Relaxed structures: I4/mmm Sr4As2O(001) on Pnma GeSe(001)

5 cells of Sr4As2O(001) on 3 of GeSe(001), with [120] along [100]; the film is strained by +5.0% and +0.8% in the plane and −1.1% along its normal. The learned potential PET-MAD placed the film on the substrate, for up to three pairs of terminations. DFT then relaxed up to 6 Å on each side of the interface, with the rest of the substrate held and the rest of the film rigid, and the same atoms of each slab alone.

The interface (30 As, 60 Ge, 15 O, 60 Se and 60 Sr atoms), relaxed in r2SCAN+rVV10:
225
Lattice="0 10.9043 0 -11.3563 0 0 0 0 60.48" pbc="T T F"
Ge -8.517 0.512 7.129
Ge -4.731 0.512 7.129
Ge -0.946 0.512 7.129
Se -8.52 9.196 8.409
Se -4.735 9.196 8.409
Se -0.949 9.196 8.409
Se -10.409 1.534 8.489
Se -6.623 1.534 8.489
Se -2.838 1.534 8.489
Ge -10.413 4.102 8.954
Ge -6.627 4.102 8.954
Ge -2.842 4.102 8.954
Ge -10.414 9.579 10.089
Ge -6.628 9.579 10.089
Ge -2.843 9.579 10.089
Se -8.52 3.809 10.623
Se -4.735 3.809 10.623
Se -0.949 3.809 10.623
Se -10.409 7.088 10.704
Se -6.623 7.088 10.704
Se -2.838 7.088 10.704
Ge -8.517 1.29 11.275
Ge -4.731 1.29 11.275
Ge -0.946 1.29 11.275
Ge -8.515 6.818 12.399
Ge -4.73 6.818 12.399
Ge -0.944 6.818 12.399
Se -10.41 1.612 12.961
Se -6.625 1.612 12.961
Se -2.839 1.612 12.961
Se -8.517 9.292 13.064
Se -4.732 9.292 13.064
Se -0.946 9.292 13.064
Ge -10.41 4.108 13.544
Ge -6.625 4.108 13.544
Ge -2.839 4.108 13.544
Ge -10.41 9.56 14.766
Ge -6.625 9.56 14.766
Ge -2.839 9.56 14.766
Se -8.517 3.84 15.246
Se -4.732 3.84 15.246
Se -0.946 3.84 15.246
Se -10.41 7.064 15.35
Se -6.625 7.064 15.35
Se -2.839 7.064 15.35
Ge -8.517 1.344 15.829
Ge -4.732 1.344 15.829
Ge -0.946 1.344 15.829
Ge -8.517 6.796 17.052
Ge -4.732 6.796 17.052
Ge -0.946 6.796 17.052
Se -10.41 1.612 17.532
Se -6.625 1.612 17.532
Se -2.839 1.612 17.532
Se -8.517 9.292 17.635
Se -4.732 9.292 17.635
Se -0.946 9.292 17.635
Ge -10.41 4.108 18.115
Ge -6.625 4.108 18.115
Ge -2.839 4.108 18.115
Ge -10.41 9.56 19.338
Ge -6.625 9.56 19.338
Ge -2.839 9.56 19.338
Se -8.517 3.84 19.817
Se -4.732 3.84 19.817
Se -0.946 3.84 19.817
Se -10.41 7.064 19.921
Se -6.625 7.064 19.921
Se -2.839 7.064 19.921
Ge -8.517 1.344 20.4
Ge -4.732 1.344 20.4
Ge -0.946 1.344 20.4
Ge -8.517 6.796 21.623
Ge -4.732 6.796 21.623
Ge -0.946 6.796 21.623
Se -10.41 1.612 22.103
Se -6.625 1.612 22.103
Se -2.839 1.612 22.103
Se -8.517 9.292 22.206
Se -4.732 9.292 22.206
Se -0.946 9.292 22.206
Ge -10.41 4.108 22.686
Ge -6.625 4.108 22.686
Ge -2.839 4.108 22.686
Ge -10.41 9.56 23.909
Ge -6.625 9.56 23.909
Ge -2.839 9.56 23.909
Se -8.517 3.84 24.389
Se -4.732 3.84 24.389
Se -0.946 3.84 24.389
Se -10.441 7.06 24.511
Se -2.833 7.077 24.525
Se -6.591 7.053 24.578
Ge -4.727 1.329 24.909
Ge -0.942 1.338 24.881
Ge -8.532 1.361 24.97
Ge -4.681 6.799 26.237
Ge -8.552 6.754 26.266
Ge -0.94 6.838 26.25
Se -6.584 1.512 26.634
Se -10.483 1.613 26.625
Se -2.819 1.656 26.617
Se -8.469 9.324 26.592
Se -0.874 9.416 26.635
Se -4.745 9.346 26.817
Ge -6.662 3.872 27.522
Ge -10.29 3.99 27.496
Ge -2.874 4.851 27.874
Ge -2.753 10.394 28.007
Ge -10.288 9.649 28.283
Ge -6.719 9.353 28.409
Se -6.773 6.905 28.752
Se -10.513 7.29 28.908
Se -8.512 3.065 29.032
Se -4.664 3.405 29.136
Se -0.879 3.742 29.254
Se -2.803 6.991 29.269
Ge -8.673 6.562 30.422
Sr -8.24 0.344 30.867
Ge -1.325 5.78 30.863
Sr -2.71 1.726 31.065
Sr -0.757 9.06 31.15
Sr -5.177 7.588 31.161
Ge -5.414 4.516 31.277
Sr -9.93 3.854 31.641
As -8.456 8.193 32.214
As -11.055 0.971 32.295
As -2.873 4.703 32.283
As -3.729 9.887 32.31
As -6.692 2.84 32.413
O -9.943 4.307 34.193
Sr -7.587 5.444 34.303
Sr -5.278 0.897 34.445
Sr -0.916 3.133 34.519
Sr -10.983 6.509 34.495
Sr -3.101 7.524 34.519
Sr -9.884 9.794 34.527
Sr -8.732 2.074 34.607
Sr -6.471 8.697 34.614
Sr -1.898 10.798 34.582
Sr -4.382 4.178 34.717
O -0.781 8.584 34.739
O -5.387 6.476 34.775
O -3.103 2.062 34.874
O -7.625 10.827 34.871
As -11.043 0.992 36.684
As -6.501 3.173 36.684
As -1.958 5.354 36.684
As -8.772 7.535 36.684
As -4.229 9.716 36.684
Sr -3.095 2.083 37.297
Sr -9.909 4.264 37.297
Sr -5.366 6.445 37.297
Sr -0.824 8.625 37.297
Sr -7.637 10.806 37.297
Sr -11.046 0.993 39.78
Sr -6.503 3.174 39.78
Sr -1.961 5.355 39.78
Sr -8.774 7.536 39.78
Sr -4.232 9.717 39.78
As -3.095 2.082 40.395
As -9.909 4.263 40.395
As -5.366 6.444 40.395
As -0.823 8.624 40.395
As -7.637 10.805 40.395
O -11.044 0.994 42.566
Sr -5.368 0.993 42.567
Sr -8.772 2.082 42.569
O -6.502 3.175 42.566
Sr -0.825 3.174 42.567
Sr -4.229 4.263 42.569
Sr -7.639 5.354 42.567
O -1.959 5.356 42.566
Sr -11.043 6.444 42.569
O -8.773 7.537 42.566
Sr -3.096 7.535 42.567
Sr -6.501 8.625 42.569
Sr -9.91 9.716 42.567
O -4.23 9.717 42.566
Sr -1.958 10.806 42.569
As -3.094 2.083 44.742
As -9.907 4.263 44.742
As -5.365 6.444 44.742
As -0.822 8.625 44.742
As -7.636 10.806 44.742
Sr -11.044 0.992 45.355
Sr -6.502 3.173 45.355
Sr -1.959 5.354 45.355
Sr -8.773 7.535 45.355
Sr -4.231 9.716 45.355
Sr -3.096 2.084 47.838
Sr -9.91 4.265 47.838
Sr -5.368 6.446 47.838
Sr -0.825 8.626 47.838
Sr -7.639 10.807 47.838
As -11.044 0.991 48.453
As -6.502 3.172 48.453
As -1.959 5.353 48.453
As -8.773 7.534 48.453
As -4.23 9.715 48.453
Sr -8.774 2.083 50.648
Sr -4.231 4.264 50.648
Sr -11.045 6.444 50.648
Sr -6.503 8.625 50.648
Sr -1.96 10.806 50.648
Sr -5.364 0.992 50.661
Sr -0.821 3.172 50.661
Sr -7.635 5.353 50.661
Sr -3.093 7.534 50.661
Sr -9.906 9.715 50.661
O -3.093 2.082 50.75
O -9.907 4.263 50.75
O -5.364 6.443 50.75
O -0.822 8.624 50.75
O -7.636 10.805 50.75
As -11.043 0.985 52.816
As -6.5 3.166 52.816
As -1.958 5.347 52.816
As -8.772 7.528 52.816
As -4.229 9.709 52.816
Sr -3.093 2.088 53.325
Sr -9.907 4.269 53.325
Sr -5.364 6.45 53.325
Sr -0.822 8.631 53.325
Sr -7.636 10.812 53.325

The strained slab of I4/mmm Sr4As2O(001) alone (30 As, 15 O and 60 Sr atoms), relaxed in r2SCAN+rVV10:
105
Lattice="0 10.9043 0 -11.3563 0 0 0 0 34.56" pbc="T T F"
Sr -3.087 2.073 6.547
Sr -9.908 4.251 6.546
Sr -5.378 6.432 6.547
Sr -0.84 8.615 6.544
Sr -7.62 10.797 6.545
As -11.058 0.978 7.041
As -6.51 3.154 7.041
As -1.966 5.338 7.041
As -8.773 7.514 7.041
As -4.239 9.699 7.041
O -3.099 2.068 9.101
O -9.913 4.248 9.1
O -5.372 6.429 9.101
O -0.829 8.61 9.093
O -7.641 10.791 9.095
Sr -5.369 0.977 9.193
Sr -8.782 2.065 9.204
Sr -0.828 3.16 9.193
Sr -4.237 4.248 9.204
Sr -7.642 5.336 9.194
Sr -11.049 6.43 9.202
Sr -3.101 7.519 9.191
Sr -6.51 8.609 9.207
Sr -9.913 9.699 9.181
Sr -1.963 10.792 9.207
As -11.049 0.977 11.404
As -6.506 3.158 11.404
As -1.964 5.339 11.404
As -8.777 7.52 11.404
As -4.235 9.701 11.404
Sr -3.101 2.068 12.017
Sr -9.914 4.249 12.017
Sr -5.372 6.43 12.017
Sr -0.829 8.61 12.017
Sr -7.643 10.791 12.017
Sr -11.051 0.978 14.5
Sr -6.509 3.159 14.5
Sr -1.966 5.34 14.5
Sr -8.78 7.521 14.5
Sr -4.237 9.702 14.5
As -3.1 2.067 15.115
As -9.914 4.248 15.115
As -5.372 6.429 15.115
As -0.829 8.61 15.115
As -7.643 10.79 15.115
O -11.05 0.979 17.286
Sr -5.373 0.978 17.287
Sr -8.777 2.067 17.289
O -6.507 3.16 17.286
Sr -0.831 3.159 17.287
Sr -4.235 4.248 17.289
Sr -7.645 5.34 17.287
O -1.965 5.341 17.286
Sr -11.049 6.429 17.289
O -8.779 7.522 17.286
Sr -3.102 7.52 17.287
Sr -6.506 8.61 17.289
Sr -9.916 9.701 17.287
O -4.236 9.703 17.286
Sr -1.964 10.791 17.289
As -3.099 2.068 19.462
As -9.913 4.248 19.462
As -5.371 6.429 19.462
As -0.828 8.61 19.462
As -7.642 10.791 19.462
Sr -11.05 0.977 20.075
Sr -6.508 3.158 20.075
Sr -1.965 5.339 20.075
Sr -8.779 7.52 20.075
Sr -4.236 9.701 20.075
Sr -3.102 2.069 22.558
Sr -9.916 4.25 22.558
Sr -5.373 6.431 22.558
Sr -0.831 8.611 22.558
Sr -7.644 10.792 22.558
As -11.05 0.976 23.173
As -6.507 3.157 23.173
As -1.965 5.338 23.173
As -8.778 7.519 23.173
As -4.236 9.7 23.173
Sr -5.37 0.977 25.381
Sr -8.78 2.068 25.367
Sr -0.827 3.157 25.381
Sr -4.237 4.249 25.367
Sr -7.641 5.338 25.381
Sr -11.051 6.429 25.367
Sr -3.098 7.519 25.381
Sr -6.508 8.61 25.367
Sr -9.912 9.7 25.381
Sr -1.966 10.791 25.367
O -3.099 2.067 25.47
O -9.913 4.247 25.47
O -5.37 6.428 25.47
O -0.828 8.609 25.47
O -7.641 10.79 25.47
As -11.049 0.97 27.536
As -6.506 3.151 27.536
As -1.964 5.332 27.536
As -8.777 7.513 27.536
As -4.235 9.694 27.536
Sr -3.099 2.074 28.045
Sr -9.912 4.254 28.045
Sr -5.37 6.435 28.045
Sr -0.827 8.616 28.045
Sr -7.641 10.797 28.045
